Relaxed surfaces of TaPt3 (I4/mmm)

Miller indices refer to the conventional cell with roughly a = 3.9 Å, c = 8.1 Å. A slab's termination, or an adsorbate's site, needn't be the most stable one. Unless it was free, the lattice is the bulk crystal's, which may come from another functional.

A (323) slab (66 Pt and 22 Ta atoms), relaxed in r2SCAN:
88
Lattice="8.956 0 0 -3.4615 13.7668 0 0 0 26.0244" pbc="T T F"
Pt 2.052 12.763 7.556
Pt 7.262 1.124 7.833
Pt 1.065 8.098 7.872
Ta 0.032 3.285 8.189
Ta 2.742 10.269 8.175
Pt 4.663 12.355 8.236
Pt 1.654 5.494 8.253
Pt 0.939 0.756 8.4
Pt 3.683 7.539 8.414
Pt 2.609 2.873 8.744
Pt 5.314 9.708 8.739
Ta 4.44 5.082 9.128
Ta -1.797 11.938 9.135
Pt 3.493 0.283 9.201
Pt 6.265 7.216 9.22
Pt 5.336 2.532 9.298
Pt -0.907 9.379 9.282
Pt 7.166 4.632 9.574
Pt 0.886 11.458 9.681
Ta 2.709 13.629 9.914
Ta -0.045 6.781 9.974
Pt 7.99 2.033 10.279
Pt 1.785 8.914 10.299
Pt 0.855 4.203 10.496
Pt 3.632 11.071 10.503
Pt 2.68 6.308 10.802
Pt 5.439 13.198 10.804
Ta 1.745 1.53 10.898
Ta 4.483 8.397 10.911
Pt 3.555 3.689 11.244
Pt -2.644 10.563 11.256
Pt 5.367 5.823 11.497
Pt -0.854 12.733 11.521
Pt 4.418 1.103 11.727
Pt -1.814 7.977 11.781
Ta 6.179 3.221 11.885
Ta -0.036 10.108 11.919
Pt -0.953 5.386 12.256
Pt 1.8 12.267 12.252
Pt 7.072 0.651 12.511
Pt 0.845 7.527 12.511
Pt -0.073 2.788 12.74
Pt 2.684 9.654 12.738
Ta 1.731 4.939 13.012
Ta 4.478 11.822 13.012
Pt 0.778 0.224 13.286
Pt 3.534 7.09 13.284
Pt 2.616 2.35 13.513
Pt 5.345 9.226 13.513
Pt 4.415 4.492 13.768
Pt -1.8 11.377 13.772
Ta 6.238 6.657 14.139
Ta 0.036 13.537 14.105
Pt 5.275 1.901 14.243
Pt -0.957 8.775 14.297
Pt 7.05 4.055 14.528
Pt 0.854 10.912 14.503
Pt -0.094 6.188 14.78
Pt 2.644 13.082 14.768
Ta 7.935 1.48 15.113
Ta 1.716 8.348 15.127
Pt 0.781 3.57 15.222
Pt 3.517 10.447 15.221
Pt 2.606 5.674 15.528
Pt 5.324 12.574 15.521
Pt 1.677 0.964 15.726
Pt 4.428 7.845 15.745
Ta 3.506 3.097 16.05
Ta 6.247 10.016 16.111
Pt -0.886 12.187 16.343
Pt 5.251 5.246 16.45
Pt 4.369 0.499 16.742
Pt 7.082 7.346 16.726
Pt 6.152 2.661 16.805
Pt -0.031 9.595 16.823
Ta -0.978 4.796 16.897
Ta 1.797 11.707 16.889
Pt 7.103 0.17 17.285
Pt 0.852 7.005 17.281
Pt -0.221 2.339 17.611
Pt 2.523 9.122 17.624
Pt 1.808 4.384 17.771
Ta 3.43 6.593 17.836
Pt 4.293 11.29 17.788
Ta -2.742 13.376 17.849
Pt 2.397 1.78 18.153
Pt 5.155 8.754 18.192
Pt -2.052 10.882 18.469

A (213) slab (42 Pt and 14 Ta atoms), relaxed in r2SCAN:
56
Lattice="8.8036 0 0 -1.7607 9.6235 0 0 0 25.2025" pbc="T T F"
Pt 7.236 6.3 7.534
Pt -0.805 8.852 7.888
Pt 0.029 3.942 7.952
Ta 1.786 1.861 8.411
Ta 0.834 6.702 8.409
Pt 2.707 4.521 8.599
Pt 1.835 9.342 8.594
Pt 3.547 7.233 8.85
Pt 4.427 2.425 8.861
Pt 6.141 0.177 9.265
Pt 5.281 5.001 9.271
Ta 6.169 7.699 9.538
Ta 7.006 2.886 9.678
Pt -0.067 0.787 9.911
Pt -0.879 5.511 10.107
Pt 0.904 3.363 10.429
Pt 0.012 8.218 10.443
Pt 2.641 1.204 10.811
Pt 1.784 6.011 10.814
Ta 2.717 8.623 11.035
Ta 3.575 3.834 11.056
Pt 5.29 1.677 11.522
Pt 4.416 6.492 11.525
Pt 6.16 4.335 11.84
Pt 5.296 9.158 11.82
Pt 7.923 2.171 12.199
Pt 7.028 7.006 12.216
Ta 0.864 0.014 12.594
Ta 0.016 4.839 12.609
Pt 1.761 2.682 13.003
Pt 0.895 7.47 12.987
Pt 3.524 0.518 13.362
Pt 2.628 5.318 13.383
Pt 4.394 3.175 13.68
Pt 3.507 7.984 13.678
Ta 6.109 1.018 14.147
Ta 5.207 5.853 14.167
Pt 7.043 3.649 14.391
Pt 6.139 8.465 14.388
Pt -0.023 1.49 14.774
Pt -0.892 6.258 14.759
Pt -0.001 8.965 15.096
Pt 0.948 4.066 15.292
Ta 2.678 1.967 15.525
Ta 1.754 6.777 15.664
Pt 3.543 4.675 15.938
Pt 2.643 9.475 15.931
Pt 5.257 2.427 16.342
Pt 4.376 7.243 16.353
Pt 6.977 0.332 16.604
Pt 6.088 5.134 16.608
Ta 7.898 2.992 16.792
Ta 7.089 7.774 16.793
Pt 0.851 0.91 17.251
Pt -0.076 5.624 17.314
Pt 0.687 8.176 17.668

A (215) slab (54 Pt and 18 Ta atoms), relaxed in r2SCAN:
72
Lattice="7.4114 0 0 -3.0458 14.1654 0 0 0 25.5893" pbc="T T F"
Pt 2.343 12.491 7.6
Pt 4.606 4.417 7.899
Pt -0.561 11.566 7.928
Pt 6.771 2.739 8.337
Ta 2.112 3.552 8.341
Ta 4.221 10.822 8.322
Pt 1.524 9.852 8.357
Pt 4.205 1.864 8.509
Pt -1.058 9.036 8.559
Pt 1.515 1.075 8.979
Pt 3.712 8.256 8.979
Ta 6.232 0.227 9.218
Ta 0.969 7.421 9.371
Pt 5.697 6.486 9.493
Pt 2.997 5.728 9.588
Pt 0.503 13.544 9.581
Pt -2.164 12.742 9.724
Pt 0.425 4.787 9.943
Pt 2.621 11.786 10.242
Ta 5.233 3.816 10.306
Ta -0.046 10.867 10.368
Pt 2.6 3.015 10.755
Pt 4.755 10.084 10.81
Pt -0.058 2.174 11.022
Pt 2.075 9.201 11.034
Pt 4.688 1.243 11.3
Pt -0.596 8.325 11.361
Ta 2.012 0.367 11.626
Ta 4.179 7.43 11.564
Pt 1.515 6.574 11.891
Pt 3.72 13.694 11.903
Pt -1.133 5.704 12.129
Pt 1.026 12.823 12.215
Pt 3.627 4.868 12.465
Pt -1.604 11.943 12.518
Ta 0.946 3.983 12.753
Ta 3.146 11.075 12.836
Pt 5.695 3.115 13.072
Pt 0.464 10.189 13.124
Pt 3.065 2.235 13.375
Pt 5.224 9.354 13.46
Pt 0.372 1.363 13.686
Pt 2.577 8.483 13.698
Ta 5.125 0.524 13.963
Ta -0.088 7.627 14.025
Pt 4.688 6.733 14.228
Pt -0.597 13.814 14.29
Pt 2.017 5.856 14.555
Pt 4.15 12.883 14.567
Pt -0.663 4.973 14.779
Pt 1.492 12.043 14.834
Ta 4.137 4.19 15.222
Pt 1.47 3.271 15.347
Ta -1.142 11.241 15.284
Pt 3.666 10.27 15.646
Pt 6.256 2.315 15.865
Pt 3.589 1.513 16.008
Pt 1.094 9.329 16.001
Pt -1.605 8.572 16.096
Ta 3.122 7.637 16.218
Ta 0.905 0.665 16.372
Pt 0.38 6.801 16.61
Pt 2.577 13.983 16.611
Pt 5.149 6.022 17.031
Pt -0.113 13.193 17.08
Pt 2.567 5.205 17.233
Ta 1.979 11.505 17.248
Ta -0.129 4.235 17.267
Pt 4.732 12.318 17.252
Pt 4.653 3.491 17.661
Pt -0.515 10.64 17.69
Pt 1.749 2.566 17.989

A (113) slab (66 Pt and 22 Ta atoms), relaxed in r2SCAN:
88
Lattice="5.5679 0 0 0 23.1916 0 0 0 25.522" pbc="T T F"
Pt 0 2.815 7.567
Ta 2.784 3.034 7.735
Pt 1.36 5.299 8.037
Pt 4.208 5.299 8.037
Pt 1.403 17.09 7.97
Pt 4.165 17.09 7.97
Pt 2.784 19.352 8.286
Pt 0 7.611 8.448
Ta 0 19.287 8.584
Ta 2.784 7.626 8.685
Pt 1.359 10.017 8.948
Pt 4.209 10.017 8.948
Pt 1.43 21.727 8.939
Pt 4.137 21.727 8.939
Pt 2.784 0.878 9.093
Ta 0 0.843 9.295
Pt 0 12.338 9.303
Ta 2.784 12.372 9.536
Pt 1.375 14.755 9.758
Pt 4.193 14.755 9.758
Pt 1.393 3.2 9.973
Pt 4.175 3.2 9.973
Ta 2.784 17.193 10.178
Pt 0 17.088 10.288
Pt 2.784 5.608 10.426
Ta 0 5.677 10.366
Pt 1.399 19.577 10.806
Pt 4.169 19.577 10.806
Pt 1.385 7.994 10.96
Pt 4.182 7.994 10.96
Ta 0 10.432 11.245
Pt 2.784 10.38 11.316
Pt 0 21.971 11.32
Ta 2.784 22.002 11.295
Pt 1.387 1.165 11.785
Pt 4.181 1.165 11.785
Pt 1.393 12.786 11.802
Pt 4.175 12.786 11.802
Pt 2.784 15.181 12.14
Ta 0 15.174 12.155
Pt 0 3.562 12.343
Ta 2.784 3.564 12.357
Pt 1.401 17.582 12.701
Pt 4.167 17.582 12.701
Pt 1.383 5.96 12.821
Pt 4.185 5.96 12.821
Ta 0 19.978 13.165
Pt 2.784 19.98 13.179
Pt 0 8.361 13.382
Ta 2.784 8.368 13.367
Pt 1.391 10.756 13.72
Pt 4.177 10.756 13.72
Pt 1.397 22.377 13.737
Pt 4.171 22.377 13.737
Ta 0 1.54 14.227
Pt 2.784 1.57 14.202
Pt 0 13.162 14.206
Ta 2.784 13.11 14.277
Pt 1.399 15.548 14.562
Pt 4.169 15.548 14.562
Pt 1.385 3.965 14.716
Pt 4.183 3.965 14.716
Pt 0 17.934 15.096
Pt 2.784 6.454 15.234
Ta 2.784 17.865 15.156
Ta 0 6.349 15.344
Pt 1.391 20.342 15.549
Pt 4.177 20.342 15.549
Pt 1.409 8.787 15.764
Pt 4.159 8.787 15.764
Ta 0 11.17 15.986
Pt 2.784 11.203 16.219
Ta 2.784 22.699 16.227
Pt 0 22.664 16.429
Pt 1.354 1.815 16.583
Pt 4.214 1.815 16.583
Pt 1.425 13.525 16.574
Pt 4.143 13.525 16.574
Ta 0 15.916 16.837
Ta 2.784 4.255 16.938
Pt 2.784 15.931 17.074
Pt 0 4.19 17.236
Pt 1.424 18.243 17.486
Pt 4.144 18.243 17.486
Pt 1.381 6.452 17.552
Pt 4.186 6.452 17.552
Ta 0 20.508 17.787
Pt 2.784 20.727 17.955

A (100) slab (21 Pt and 7 Ta atoms), relaxed in r2SCAN:
28
Lattice="3.9371 0 0 0 8.0443 0 0 0 26.7112" pbc="T T F"
Pt 1.969 1.838 7.45
Pt 1.969 6.206 7.45
Pt 0 4.022 7.466
Ta 0 0 7.603
Ta 1.969 4.022 9.225
Pt 0 1.99 9.441
Pt 0 6.054 9.441
Pt 1.969 0 9.466
Ta 0 0 11.417
Pt 1.969 2.02 11.391
Pt 0 4.022 11.38
Pt 1.969 6.024 11.391
Pt 1.969 0 13.356
Pt 0 2.018 13.356
Ta 1.969 4.022 13.356
Pt 0 6.026 13.356
Ta 0 0 15.294
Pt 1.969 2.02 15.321
Pt 0 4.022 15.331
Pt 1.969 6.024 15.321
Pt 1.969 0 17.245
Pt 0 1.99 17.27
Pt 0 6.054 17.27
Ta 1.969 4.022 17.486
Ta 0 0 19.108
Pt 0 4.022 19.245
Pt 1.969 1.838 19.261
Pt 1.969 6.206 19.261

A (101) slab (24 Pt and 8 Ta atoms), relaxed in r2SCAN:
32
Lattice="4.8916 0 0 -1.7228 7.2084 0 0 0 29.045" pbc="T T F"
Pt 1.558 5.692 7.58
Pt 2.722 3.178 8.436
Pt -0.815 6.782 8.365
Ta 3.307 0.607 9.175
Ta 0.095 4.349 9.213
Pt 0.779 1.824 9.929
Pt 2.538 5.349 10.204
Pt 3.272 2.793 11.037
Pt 0.048 6.521 10.974
Pt 0.843 3.906 11.849
Pt 4.223 0.328 11.869
Ta 1.743 1.412 12.744
Ta 3.306 4.974 12.769
Pt 0.853 6.076 13.624
Pt 4.188 2.46 13.66
Pt 1.735 3.559 14.517
Pt -1.596 7.131 14.528
Pt 2.564 1.022 15.385
Pt -0.715 4.615 15.421
Ta 0.119 2.07 16.301
Ta 1.724 5.717 16.277
Pt 2.53 3.154 17.176
Pt -0.704 6.785 17.196
Pt 3.481 0.689 18.008
Pt 0.091 4.17 18.071
Pt 2.492 5.342 18.841
Pt 1.082 1.658 19.116
Ta 0.044 6.342 19.832
Ta 3.446 2.876 19.87
Pt 4.03 0.304 20.609
Pt 0.953 3.908 20.68
Pt 3.472 4.999 21.465

A (312) slab (27 Pt and 9 Ta atoms), relaxed in r2SCAN:
36
Lattice="4.8916 0 0 -1.446 10.7164 0 0 0 24.4147" pbc="T T F"
Pt 3.226 2.006 7.514
Pt -0.614 4.671 7.582
Pt 0.934 10.058 7.605
Ta 0.106 7.372 7.701
Pt 2.494 6.582 8.44
Pt 3.398 9.251 8.478
Ta 1.793 3.851 8.644
Pt 0.831 1.274 8.656
Ta 3.311 0.557 9.76
Pt 0.115 5.905 9.85
Pt 4.214 3.199 9.896
Pt 1.031 8.548 9.862
Pt 1.735 2.45 11.038
Pt 2.572 5.146 10.995
Ta 3.443 7.867 10.959
Pt -0.592 10.503 11.04
Pt 4.175 1.74 12.23
Ta 0.138 4.421 12.207
Pt 0.993 7.102 12.185
Pt 1.861 9.779 12.207
Pt 2.597 3.696 13.419
Pt 3.433 6.392 13.377
Pt -0.577 9.056 13.375
Ta 1.725 0.975 13.456
Pt 0.954 5.644 14.518
Pt 4.138 0.295 14.553
Pt 0.162 2.937 14.565
Ta 1.857 8.285 14.655
Ta 3.376 4.991 15.77
Pt -0.554 7.569 15.759
Pt 0.324 10.308 15.937
Pt 2.675 2.261 15.975
Ta 0.171 1.47 16.714
Pt 0.891 4.171 16.833
Pt 2.788 9.501 16.81
Pt 1.942 6.836 16.901

A (213) slab (21 Pt and 7 Ta atoms), relaxed in r2SCAN with the first 10 atoms held:
28
Lattice="4.8916 0 0 1.5844 8.6598 0 0 0 24.8345" pbc="T T F"
Pt 4.169 2.817 10.762
Ta 1.723 4.16 11.129
Pt 4.169 5.502 11.497
Pt 1.723 6.845 11.865
Pt 4.169 8.187 12.233
Ta 5.03 0.87 12.601
Pt 2.584 2.212 12.969
Pt 5.03 3.555 13.337
Pt 2.584 4.897 13.705
Ta 5.03 6.239 14.073
Pt 4.825 8.171 7.536
Pt 0.888 0.777 7.888
Ta 3.323 1.993 8.371
Pt 0.916 3.484 8.621
Pt 3.287 4.767 8.886
Pt 5.83 6.084 9.288
Ta 3.33 7.416 9.531
Pt 4.198 0.107 10.09
Pt 1.718 1.488 10.414
Pt 2.591 7.603 14.396
Pt 3.477 0.297 14.767
Pt 1.075 1.703 15.306
Ta 3.479 3.016 15.53
Pt 0.943 4.38 15.9
Pt 3.458 5.639 16.335
Pt 5.81 6.955 16.589
Ta 3.351 8.32 16.785
Pt 4.062 0.999 17.261
